Relaxed structures from a DFT study of gaseous NCl3; name: nitrogen trichloride

They can include metastable forms and fragments. An ion may have rearranged or come apart. Learned potentials proposed many of the starting structures.

The neutral form of NCl3 (3 Cl and 1 N atoms, singlet), relaxed in ωB97X-D3(BJ):
4
pbc="F F F"
N -0.383 -0.044 -0.251
Cl 0.927 -0.924 -0.972
Cl 0.083 1.623 -0.132
Cl -0.628 -0.655 1.355

The cation of NCl3 (3 Cl and 1 N atoms, charge +1, doublet), relaxed in ωB97X-D3(BJ):
4
pbc="F F F"
N 0 0 0
Cl 0.802 -0.944 -1.079
Cl -0.046 1.629 -0.209
Cl -0.756 -0.685 1.288

The anion of NCl3 (3 Cl and 1 N atoms, charge -1, doublet), relaxed in ωB97X-D3(BJ):
4
pbc="F F F"
N -0.4 -0.517 -0.234
Cl 1.09 -0.751 -1.053
Cl -0.522 2.149 -0.141
Cl -0.168 -0.881 1.428
